Relaxed structures: P-6m2 MoP(10-10) on Fm-3m Ag(100)

4 cells of MoP(10-10) on 5 of Ag(100), with [1-210] along [01-3]; the film is strained by +1.5% and −0.1% in the plane and −0.5% along its normal. The learned potential PET-MAD placed the film on the substrate, for up to three pairs of terminations. DFT then relaxed up to 6 Å on each side of the interface, with the rest of the substrate held and the rest of the film rigid, and the same atoms of each slab alone.

The interface (30 Ag, 20 Mo and 20 P atoms), relaxed in r2SCAN+rVV10:
70
Lattice="2.8869 5.7737 0 -5.7737 2.8869 0 0 0 38.4" pbc="T T F"
Ag -1.446 1.445 7.138
Ag -4.333 4.332 7.138
Ag -1.446 4.332 7.138
Ag 1.441 4.332 7.138
Ag -1.446 7.219 7.138
Ag -2.889 2.887 9.146
Ag -0.002 2.887 9.146
Ag -2.889 5.774 9.146
Ag -0.002 5.774 9.146
Ag 2.885 5.774 9.146
Ag -1.443 1.445 11.192
Ag -4.33 4.332 11.192
Ag -1.443 4.332 11.192
Ag 1.444 4.332 11.192
Ag -1.443 7.219 11.192
Ag -2.878 2.894 13.213
Ag 0.004 2.881 13.209
Ag -2.887 5.775 13.239
Ag -0.003 5.784 13.211
Ag 2.88 5.769 13.21
Ag -4.365 4.308 15.247
Ag -1.414 4.305 15.248
Ag -1.44 1.441 15.286
Ag 1.418 4.362 15.254
Ag -1.414 7.245 15.25
Ag -2.894 5.775 17.093
Ag -2.854 2.916 17.326
Ag -0.019 5.805 17.35
Ag 0.012 2.855 17.354
Ag 2.871 5.747 17.366
P -1.341 1.424 19.377
P 0.097 4.323 19.449
P -4.236 2.87 19.452
P -2.782 5.763 19.485
Mo 0.802 2.168 20.43
Mo -2.083 3.58 20.428
Mo 2.28 5.051 20.433
Mo -0.602 6.471 20.433
P -0.625 2.872 22.253
P -3.51 4.317 22.253
P 0.823 5.762 22.258
P -2.065 7.203 22.259
Mo 0.099 0.709 23.173
Mo -2.786 2.154 23.173
Mo 1.541 3.594 23.171
Mo -1.344 5.038 23.172
P -1.344 1.43 25.025
P -4.231 2.874 25.025
P 0.099 4.317 25.025
P -2.787 5.761 25.025
Mo 0.82 2.152 25.949
Mo -2.067 3.596 25.949
Mo 2.264 5.039 25.949
Mo -0.623 6.482 25.949
P -0.626 2.874 27.809
P -3.513 4.317 27.809
P 0.818 5.761 27.809
P -2.069 7.204 27.809
Mo 0.096 0.707 28.722
Mo -2.791 2.151 28.722
Mo 1.54 3.594 28.722
Mo -1.347 5.037 28.722
P -1.346 1.429 30.626
P -4.232 2.873 30.626
P 0.098 4.316 30.626
P -2.789 5.76 30.626
Mo 0.82 2.151 31.306
Mo -2.067 3.595 31.306
Mo 2.263 5.038 31.306
Mo -0.624 6.481 31.306

The strained slab of P-6m2 MoP(10-10) alone (20 Mo and 20 P atoms), relaxed in r2SCAN+rVV10:
40
Lattice="2.8869 5.7737 0 -5.7737 2.8869 0 0 0 25.6" pbc="T T F"
P -1.344 1.434 6.827
P -4.23 2.877 6.827
P 0.1 4.321 6.827
P -2.787 5.764 6.827
Mo 0.823 2.155 7.864
Mo -2.064 3.598 7.864
Mo 2.266 5.042 7.864
Mo -0.621 6.485 7.864
P -0.621 2.877 9.666
P -3.508 4.32 9.666
P 0.822 5.763 9.666
P -2.065 7.207 9.666
Mo 0.1 0.712 10.586
Mo -2.787 2.155 10.586
Mo 1.544 3.599 10.586
Mo -1.343 5.042 10.586
P -1.343 1.434 12.438
P -4.23 2.877 12.438
P 0.101 4.321 12.438
P -2.786 5.764 12.438
Mo 0.821 2.156 13.362
Mo -2.065 3.599 13.362
Mo 2.265 5.043 13.362
Mo -0.622 6.486 13.362
P -0.624 2.877 15.222
P -3.511 4.321 15.222
P 0.819 5.764 15.222
P -2.068 7.208 15.222
Mo 0.098 0.711 16.135
Mo -2.789 2.154 16.135
Mo 1.541 3.598 16.135
Mo -1.346 5.041 16.135
P -1.344 1.433 18.039
P -4.231 2.876 18.039
P 0.099 4.32 18.039
P -2.788 5.763 18.039
Mo 0.821 2.155 18.72
Mo -2.066 3.598 18.72
Mo 2.265 5.041 18.72
Mo -0.622 6.485 18.72
